Relaxed surfaces of Hg4CdSe5 (I-4m2)

Miller indices refer to the conventional cell with roughly a = 4.4 Å, c = 30.8 Å. A slab's termination, or an adsorbate's site, needn't be the most stable one. Unless it was free, the lattice is the bulk crystal's, which may come from another functional.

A (110) slab (4 Cd, 16 Hg and 20 Se atoms), relaxed in r2SCAN+rVV10 with the first 15 atoms held:
40
Lattice="6.1382 0 0 -3.0691 15.3293 0 0 0 26.6564" pbc="T T F"
Se 4.604 1.507 11.794
Se 1.535 4.588 11.794
Se -1.535 7.665 11.794
Se 1.535 10.741 11.794
Se -1.535 13.822 11.794
Cd 0 0 13.328
Hg 3.069 3.05 13.328
Hg 0 6.126 13.328
Hg 3.069 9.203 13.328
Hg 0 12.28 13.328
Se 1.535 1.507 14.863
Se 4.604 4.588 14.863
Se 1.535 7.665 14.863
Se -1.535 10.741 14.863
Se 1.535 13.822 14.863
Hg -0.117 6.167 8.569
Se -1.96 10.373 8.605
Se 0.934 0.929 8.75
Se 4.335 4.369 8.729
Se 1.619 7.889 8.672
Se 2.238 14.623 8.728
Hg 3.379 12.404 9.807
Hg -0.09 9.613 10.111
Cd 3.072 0.022 10.223
Hg 0.007 3.044 10.198
Hg 3.023 6.271 10.193
Hg 0.397 3.461 16.19
Hg 3.192 6.281 16.348
Hg 2.896 12.098 16.316
Cd -0.165 15.151 16.344
Hg -0.099 9.112 16.352
Se 4.786 1.48 17.556
Se -1.358 13.482 18.017
Se -1.314 7.458 18.141
Se 1.287 10.839 18.084
Hg 3.12 3.161 18.224
Se 1.396 4.883 18.16
Hg 3.06 9.158 18.267
Cd 2.849 14.874 18.777
Hg 0.922 13.373 19.969

A (1 1 10) slab (5 Cd, 20 Hg and 25 Se atoms), relaxed in r2SCAN+rVV10:
50
Lattice="6.1382 0 0 0 21.6904 0 0 0 23.0932" pbc="T T F"
Se 4.616 2.173 6.987
Se 4.599 6.502 6.996
Se 4.664 10.864 6.978
Se 4.589 15.181 7.001
Se 4.53 19.556 7.052
Cd 5.804 0 7.759
Hg 5.838 4.343 7.757
Hg 5.821 8.663 7.759
Hg 5.847 13.048 7.787
Hg 5.753 17.388 7.752
Hg 3.166 10.855 9.116
Hg 3.276 2.172 9.236
Hg 3.258 6.503 9.258
Hg 3.276 15.198 9.27
Cd 3.153 19.513 9.3
Se 1.66 0.013 9.399
Se 1.682 4.332 9.43
Se 1.672 8.669 9.43
Se 1.641 17.339 9.404
Se 1.674 13.035 9.47
Hg 0.019 0.032 11.507
Hg 0.041 4.278 11.534
Se 4.683 6.503 11.547
Se 4.591 10.843 11.499
Cd 0.101 17.348 11.547
Se 4.664 19.492 11.515
Se 4.591 2.162 11.595
Hg 0.041 8.727 11.56
Hg 0.019 12.973 11.586
Se 4.664 15.204 11.579
Se 1.674 21.66 13.623
Se 1.672 4.336 13.663
Se 1.682 8.673 13.663
Se 1.66 12.992 13.694
Se 1.641 17.356 13.689
Hg 3.258 6.502 13.835
Cd 3.153 15.182 13.793
Hg 3.276 19.498 13.823
Hg 3.276 10.833 13.858
Hg 3.166 2.15 13.978
Hg 5.821 4.342 15.334
Hg 5.838 8.662 15.336
Cd 5.804 13.005 15.334
Hg 5.753 17.308 15.341
Hg 5.847 21.648 15.306
Se 4.53 15.14 16.041
Se 4.664 2.141 16.115
Se 4.599 6.503 16.097
Se 4.616 10.832 16.106
Se 4.589 19.514 16.092

A (100) slab (5 Cd, 20 Hg and 25 Se atoms), relaxed in r2SCAN+rVV10:
50
Lattice="4.3404 0 0 0 30.6585 0 0 0 23.0608" pbc="T T F"
Se 0 16.868 6.937
Se 0 4.595 6.984
Se 0 10.752 6.979
Se 0 22.941 6.981
Se 0 29.163 7.045
Cd 2.17 15.675 7.686
Hg 2.17 3.385 7.754
Hg 2.17 9.543 7.754
Hg 2.17 21.728 7.753
Hg 2.17 27.951 7.788
Hg 0 5.995 9.201
Hg 0 12.142 9.204
Hg 0 18.18 9.21
Hg 0 24.338 9.199
Cd 0 30.53 9.287
Se 2.17 1.398 9.426
Se 2.17 7.559 9.422
Se 2.17 13.712 9.377
Se 2.17 19.748 9.427
Se 2.17 25.906 9.398
Hg 2.17 3.057 11.53
Se 0 4.597 11.53
Hg 2.17 9.209 11.53
Se 0 10.751 11.53
Cd 2.17 15.246 11.53
Se 0 16.771 11.53
Hg 2.17 21.4 11.53
Se 0 22.945 11.53
Hg 2.17 27.503 11.53
Se 0 29.073 11.53
Se 2.17 1.398 13.635
Se 2.17 7.559 13.638
Se 2.17 19.748 13.634
Se 2.17 13.712 13.684
Se 2.17 25.906 13.662
Cd 0 30.53 13.774
Hg 0 5.995 13.859
Hg 0 12.142 13.857
Hg 0 18.18 13.851
Hg 0 24.338 13.861
Hg 2.17 3.385 15.306
Hg 2.17 9.543 15.307
Hg 2.17 21.728 15.308
Hg 2.17 27.951 15.273
Cd 2.17 15.675 15.375
Se 0 29.163 16.016
Se 0 4.595 16.077
Se 0 10.752 16.082
Se 0 16.868 16.124
Se 0 22.941 16.079

A (001) slab (2 Cd, 8 Hg and 10 Se atoms), relaxed in r2SCAN+rVV10 with the first 10 atoms held:
20
Lattice="6.1382 0 0 0 6.1382 0 0 0 29.7093" pbc="T T F"
Se 4.604 1.535 11.805
Se 1.535 4.604 11.805
Hg 0 0 13.344
Hg 3.069 3.069 13.344
Se 1.535 1.535 14.882
Se 4.604 4.604 14.882
Hg 3.069 0 16.42
Hg 0 3.069 16.42
Se 4.604 1.535 17.963
Se 1.535 4.604 17.963
Hg 0 0 8.497
Se 1.731 1.731 8.637
Se 4.408 4.408 8.637
Hg 3.069 0 10.241
Hg 0 3.069 10.241
Cd 0 0 19.491
Cd 3.069 3.069 19.491
Se 1.73 1.339 21.061
Se 4.408 4.799 21.061
Hg 0 3.069 21.203

A (118) slab (10 Cd, 40 Hg and 50 Se atoms), relaxed in r2SCAN+rVV10 with the first 38 atoms held:
100
Lattice="12.2764 0 0 3.0691 19.6392 0 0 0 26.3579" pbc="T T F"
Se 4.604 11.748 11.039
Se 10.742 11.748 11.039
Hg 6.138 9.585 11.273
Hg 12.276 9.585 11.273
Se 4.604 7.425 11.509
Se 10.742 7.425 11.509
Hg 6.138 5.265 11.745
Hg 12.276 5.265 11.745
Se 4.604 3.105 11.981
Se 10.742 3.105 11.981
Hg 6.138 0.944 12.217
Hg 12.276 0.944 12.217
Se 7.673 18.424 12.453
Se 13.811 18.424 12.453
Hg 3.069 16.264 12.69
Hg 9.207 16.264 12.69
Se 7.673 14.101 12.923
Se 13.811 14.101 12.923
Cd 3.069 11.965 13.179
Cd 9.207 11.965 13.179
Se 7.673 9.83 13.435
Se 13.811 9.83 13.435
Hg 3.069 7.666 13.668
Hg 9.207 7.666 13.668
Se 1.535 5.506 13.904
Se 7.673 5.506 13.904
Hg 3.069 3.347 14.141
Hg 9.207 3.347 14.141
Se 1.535 1.186 14.377
Se 7.673 1.186 14.377
Hg 6.138 18.665 14.613
Hg 12.276 18.665 14.613
Se 4.604 16.506 14.849
Se 10.742 16.506 14.849
Hg 6.138 14.346 15.085
Hg 12.276 14.346 15.085
Se 4.604 12.182 15.319
Se 10.742 12.182 15.319
Se 11.336 7.226 7.269
Se 10.457 2.41 7.476
Se 4.508 2.495 7.534
Hg 11.151 4.808 7.566
Se 7.526 17.861 7.911
Se 13.733 18.01 7.909
Hg 6.218 3.984 8.447
Hg 5.742 0.333 8.535
Se 7.493 13.712 8.459
Se 13.636 13.732 8.454
Hg 11.975 0.521 8.564
Hg 9.584 7.909 8.941
Se 13.61 9.431 8.946
Cd 2.629 15.923 8.914
Se 7.499 9.379 8.988
Cd 8.806 15.862 8.971
Hg 2.553 11.645 9.413
Hg 8.681 11.641 9.413
Se 1.399 5.049 9.469
Se 7.884 5.307 9.672
Hg 9.293 3 9.784
Hg 3.087 3.135 9.772
Hg 2.527 7.366 9.871
Se 1.68 0.789 10.15
Se 7.74 0.765 10.108
Hg 6.224 18.176 10.195
Hg 12.416 18.233 10.168
Se 4.633 16.052 10.539
Se 10.813 16.087 10.569
Cd 6.154 13.879 10.723
Cd 12.303 13.878 10.72
Cd 12.283 10.034 15.63
Cd 6.176 10.071 15.643
Se 10.797 7.837 15.812
Se 4.651 7.886 15.794
Se 4.748 3.498 16.212
Se 10.808 3.538 16.247
Hg 6.225 5.744 16.158
Hg 12.417 5.713 16.196
Hg 8.665 16.588 16.483
Hg 6.16 1.158 16.587
Hg 12.355 1.299 16.567
Se 14.027 18.621 16.681
Hg 8.698 12.332 16.939
Se 7.527 18.895 16.894
Hg 2.539 12.24 16.95
Cd 2.644 7.993 17.418
Cd 8.796 8.08 17.413
Se 7.464 14.53 17.413
Se 13.644 14.515 17.367
Hg 3.44 16.002 17.415
Hg 2.766 3.754 17.797
Hg 8.808 3.964 17.823
Hg 9.295 0.305 17.908
Se 7.507 10.245 17.905
Se 13.625 10.169 17.899
Se 1.473 5.92 18.447
Se 7.512 6.069 18.449
Se 7.587 1.795 18.823
Hg 4.991 19.122 18.793
Se 1.233 1.882 18.883
Se 5.179 16.705 19.093

A (118) slab (10 Cd, 40 Hg and 50 Se atoms), relaxed in r2SCAN+rVV10 with the first 38 atoms held:
100
Lattice="12.2764 0 0 3.0691 19.6392 0 0 0 26.3579" pbc="T T F"
Se 7.673 14.101 11
Se 13.811 14.101 11
Cd 3.069 11.965 11.256
Cd 9.207 11.965 11.256
Se 7.673 9.83 11.512
Se 13.811 9.83 11.512
Hg 3.069 7.666 11.745
Hg 9.207 7.666 11.745
Se 1.535 5.506 11.981
Se 7.673 5.506 11.981
Hg 3.069 3.347 12.218
Hg 9.207 3.347 12.218
Se 1.535 1.186 12.453
Se 7.673 1.186 12.453
Hg 6.138 18.665 12.689
Hg 12.276 18.665 12.689
Se 4.604 16.506 12.926
Se 10.742 16.506 12.926
Hg 6.138 14.346 13.162
Hg 12.276 14.346 13.162
Se 4.604 12.182 13.395
Se 10.742 12.182 13.395
Cd 6.138 10.047 13.651
Cd 12.276 10.047 13.651
Se 4.604 7.911 13.907
Se 10.742 7.911 13.907
Hg 6.138 5.748 14.141
Hg 12.276 5.748 14.141
Se 4.604 3.588 14.377
Se 10.742 3.588 14.377
Hg 6.138 1.428 14.613
Hg 12.276 1.428 14.613
Se 7.673 18.907 14.849
Se 13.811 18.907 14.849
Hg 3.069 16.747 15.085
Hg 9.207 16.747 15.085
Se 7.673 14.587 15.321
Se 13.811 14.587 15.321
Se 2.06 9.588 7.231
Se 1.233 4.769 7.482
Se 7.551 4.882 7.544
Hg 1.892 7.176 7.542
Se 7.537 0.581 7.93
Se 1.464 0.755 7.923
Se 4.469 16.076 8.373
Se 10.612 16.072 8.38
Hg 8.778 2.721 8.534
Hg 9.27 6.363 8.453
Hg 2.772 2.91 8.582
Hg 12.63 10.287 8.945
Hg 5.714 18.294 8.902
Se 4.399 11.833 8.96
Se 10.553 11.784 8.989
Hg 11.93 18.22 8.99
Cd 5.667 14.022 9.38
Cd 11.785 14.008 9.376
Se 4.45 7.451 9.455
Se 10.944 7.682 9.667
Hg 12.352 5.377 9.79
Hg 6.127 5.536 9.791
Hg 5.591 9.758 9.869
Se 10.791 3.146 10.102
Hg 6.21 0.891 10.197
Hg 12.398 0.978 10.168
Se 4.758 3.167 10.16
Se 7.712 18.404 10.559
Se 13.918 18.449 10.603
Hg 3.179 16.205 10.663
Hg 9.301 16.218 10.658
Se 7.715 10.301 15.742
Hg 3.148 12.461 15.652
Hg 9.326 12.498 15.665
Se 13.859 10.252 15.76
Cd 3.1 8.103 16.116
Cd 9.214 8.153 16.095
Se 7.78 5.915 16.244
Se 1.554 5.937 16.286
Hg 9.185 3.572 16.542
Hg 11.739 18.988 16.479
Hg 3.131 3.711 16.553
Se 1.751 1.386 16.682
Se 7.519 1.65 16.901
Hg 5.626 14.65 16.962
Hg 11.787 14.745 16.953
Hg 5.701 10.354 17.381
Hg 11.857 10.449 17.381
Se 4.435 16.917 17.366
Se 10.533 16.933 17.414
Hg 6.515 18.398 17.403
Cd 5.756 6.122 17.799
Cd 11.782 6.29 17.835
Hg 12.348 2.694 17.901
Se 4.459 12.574 17.936
Se 10.615 12.652 17.946
Se 4.474 8.294 18.353
Se 10.529 8.441 18.367
Hg 4.984 1.858 18.794
Se 10.619 4.155 18.826
Se 4.283 4.253 18.888
Se 8.246 19.084 19.1

A (001) slab (2 Cd, 8 Hg and 10 Se atoms), relaxed in r2SCAN+rVV10 with the first 10 atoms held:
20
Lattice="6.1382 0 0 0 6.1382 0 0 0 29.7093" pbc="T T F"
Se 4.604 1.535 11.806
Se 1.535 4.604 11.806
Hg 0 0 13.344
Hg 3.069 3.069 13.344
Se 1.535 1.535 14.887
Se 4.604 4.604 14.887
Cd 3.069 0 16.393
Cd 0 3.069 16.393
Se 4.604 1.535 17.9
Se 1.535 4.604 17.9
Hg 0 0 8.497
Se 1.731 1.731 8.638
Se 4.407 4.407 8.638
Hg 3.069 0 10.241
Hg 0 3.069 10.242
Hg 0 0 19.468
Hg 3.069 3.069 19.469
Se 1.731 1.338 21.07
Se 4.407 4.8 21.07
Hg 0 3.069 21.206

A (101) slab (3 Cd, 12 Hg and 15 Se atoms), relaxed in r2SCAN+rVV10 with the first 10 atoms held:
30
Lattice="4.3404 0 0 -2.1702 15.4821 0 0 0 26.6256" pbc="T T F"
Hg 2.17 8.2 11.488
Se 0 9.723 11.703
Cd 2.17 14.265 12.346
Se 2.17 0.275 12.557
Hg 0 4.849 13.205
Se 2.17 6.372 13.421
Hg 0 10.942 14.067
Se 2.17 12.469 14.284
Hg 2.17 1.499 14.922
Se 0 3.022 15.138
Se 0 10.551 7.237
Hg 2.17 9.293 7.775
Se 2.17 1.008 7.926
Cd 2.17 15.197 8.512
Se 2.17 6.963 9.002
Hg 0 5.576 9.555
Hg 0 11.507 9.75
Se 2.17 13.066 9.979
Hg 2.17 1.842 10.414
Se 0 3.43 10.88
Se 0 8.951 15.808
Hg 2.17 7.354 16.028
Se 0 15.05 16.749
Cd 2.17 13.545 16.764
Hg 0 4.294 17.618
Hg 0 10.705 17.738
Se 2.17 5.749 17.979
Hg 2.17 1.385 18.662
Se 2.17 11.772 18.686
Se 0 2.416 19.547
